Relaxed surfaces of SrZnHf2O6 (R-3)

Miller indices refer to the conventional cell with roughly a = 5.5 Å, c = 30.0 Å. A slab's termination, or an adsorbate's site, needn't be the most stable one. Unless it was free, the lattice is the bulk crystal's, which may come from another functional.

A (0001) slab with F added as an adsorbate (1 F, 4 Hf, 12 O, 2 Sr and 2 Zn atoms, net moment 1 μB), relaxed in r2SCAN with the first 11 atoms held:
21
Lattice="5.5106 0 0 -2.7553 4.7723 0 0 0 24.408" pbc="T T F"
Zn 0 0 6.915
O 0.89 1.637 7.227
O -1.782 3.183 7.227
O 0.893 4.724 7.227
Hf 2.755 1.591 8.115
Hf 0 3.182 8.43
O 2.259 0.089 9.488
O 4.304 1.911 9.488
O 1.703 2.772 9.488
Sr 0 0 10.358
Sr 2.755 1.591 11.55
O 0.442 1.527 12.437
O -1.65 3.598 12.379
O 1.209 4.406 12.369
Hf 0.047 3.233 13.496
Hf -2.704 4.695 13.762
O 4.543 1.609 14.49
O 1.813 3.136 14.63
O -0.88 4.739 14.643
Zn 2.695 1.575 15.367
F 3.891 1.512 16.753

A (0001) slab with F added as an adsorbate (1 F, 4 Hf, 12 O, 2 Sr and 2 Zn atoms, net moment 1 μB), relaxed in r2SCAN with the first 11 atoms held:
21
Lattice="5.5106 0 0 -2.7553 4.7723 0 0 0 24.408" pbc="T T F"
Zn 0 0 6.915
O 0.89 1.637 7.227
O -1.782 3.183 7.227
O 0.893 4.724 7.227
Hf 2.755 1.591 8.115
Hf 0 3.182 8.43
O 2.259 0.089 9.488
O 4.304 1.911 9.488
O 1.703 2.772 9.488
Sr 0 0 10.358
Sr 2.755 1.591 11.55
O 0.408 1.704 12.405
O 1.247 4.447 12.428
O -1.725 3.59 12.491
Hf -0.053 3.37 13.613
Hf -0.035 0.112 13.823
O 1.965 0.892 13.819
O -0.853 1.69 14.72
O 1.569 3.517 14.886
Zn 2.854 2.125 15.027
F -1.448 3.989 15.279

A (0001) slab with F added as an adsorbate (1 F, 4 Hf, 12 O, 2 Sr and 2 Zn atoms, net moment 1 μB), relaxed in r2SCAN with the first 11 atoms held:
21
Lattice="5.5106 0 0 -2.7553 4.7723 0 0 0 24.408" pbc="T T F"
Zn 0 0 6.915
O 0.89 1.637 7.227
O -1.782 3.183 7.227
O 0.893 4.724 7.227
Hf 2.755 1.591 8.115
Hf 0 3.182 8.43
O 2.259 0.089 9.488
O 4.304 1.911 9.488
O 1.703 2.772 9.488
Sr 0 0 10.358
Sr 2.755 1.591 11.55
O 0.482 1.534 12.375
O 1.216 4.47 12.415
O -1.743 3.567 12.51
Hf 0.028 3.164 13.41
Hf -0.007 0.02 13.879
O 2.109 0.376 14.335
O -0.813 1.685 14.695
O 1.615 3.252 14.69
Zn 2.917 1.995 15.154
F -1.842 4.07 15.686

A (0001) slab (4 Hf, 12 O, 2 Sr and 2 Zn atoms), relaxed in r2SCAN with the first 11 atoms held:
20
Lattice="5.5106 0 0 -2.7553 4.7723 0 0 0 24.408" pbc="T T F"
Zn 0 0 6.915
O 0.89 1.637 7.227
O -1.782 3.183 7.227
O 0.893 4.724 7.227
Hf 2.755 1.591 8.115
Hf 0 3.182 8.43
O 2.259 0.089 9.488
O 4.304 1.911 9.488
O 1.703 2.772 9.488
Sr 0 0 10.358
Sr 2.755 1.591 11.55
O 0.508 1.533 12.454
O -1.68 3.568 12.451
O 1.174 4.444 12.451
Hf 0 3.181 13.541
Hf -2.755 4.771 13.797
O -0.893 1.623 14.715
O 1.795 3.188 14.716
O -0.903 4.732 14.716
Zn 2.754 1.589 15.027

A (0001) slab (4 Hf, 12 O, 2 Sr and 2 Zn atoms), relaxed in HSE06+D4 with the first 11 atoms held:
20
Lattice="5.5106 0 0 -2.7553 4.7723 0 0 0 24.408" pbc="T T F"
Zn 0 0 6.915
O 0.89 1.637 7.227
O -1.782 3.183 7.227
O 0.893 4.724 7.227
Hf 2.755 1.591 8.115
Hf 0 3.182 8.43
O 2.259 0.089 9.488
O 4.304 1.911 9.488
O 1.703 2.772 9.488
Sr 0 0 10.358
Sr 2.755 1.591 11.55
O 0.516 1.532 12.439
O -1.687 3.559 12.439
O 1.17 4.454 12.439
Hf 0 3.182 13.518
Hf 0 0 13.773
O -0.89 1.625 14.688
O 1.793 3.189 14.688
O -0.903 4.731 14.688
Zn 2.755 1.591 15.01

A (0001) slab with F added as an adsorbate (1 F, 4 Hf, 12 O, 2 Sr and 2 Zn atoms, net moment 1 μB), relaxed in HSE06+D4 with the first 11 atoms held:
21
Lattice="5.5106 0 0 -2.7553 4.7723 0 0 0 24.408" pbc="T T F"
Zn 0 0 6.915
O 0.89 1.637 7.227
O -1.782 3.183 7.227
O 0.893 4.724 7.227
Hf 2.755 1.591 8.115
Hf 0 3.182 8.43
O 2.259 0.089 9.488
O 4.304 1.911 9.488
O 1.703 2.772 9.488
Sr 0 0 10.358
Sr 2.755 1.591 11.55
O 0.425 1.702 12.396
O 1.23 4.458 12.423
O -1.743 3.584 12.496
Hf -0.061 3.361 13.592
Hf -0.05 0.112 13.808
O 1.926 0.921 13.781
O -0.87 1.698 14.691
O 1.557 3.527 14.869
Zn 2.837 2.126 15.018
F -1.444 4.009 15.256

A (0001) slab with F added as an adsorbate (1 F, 4 Hf, 12 O, 2 Sr and 2 Zn atoms, net moment 1 μB), relaxed in HSE06+D4 with the first 11 atoms held:
21
Lattice="5.5106 0 0 -2.7553 4.7723 0 0 0 24.408" pbc="T T F"
Zn 0 0 6.915
O 0.89 1.637 7.227
O -1.782 3.183 7.227
O 0.893 4.724 7.227
Hf 2.755 1.591 8.115
Hf 0 3.182 8.43
O 2.259 0.089 9.488
O 4.304 1.911 9.488
O 1.703 2.772 9.488
Sr 0 0 10.358
Sr 2.755 1.591 11.55
O 0.469 1.518 12.443
O -1.653 3.575 12.383
O 1.209 4.424 12.374
Hf 0.057 3.226 13.475
Hf -2.696 4.691 13.748
O 4.556 1.606 14.512
O 1.806 3.143 14.623
O -0.883 4.716 14.64
Zn 2.642 1.564 15.352
F 4.018 1.519 16.612
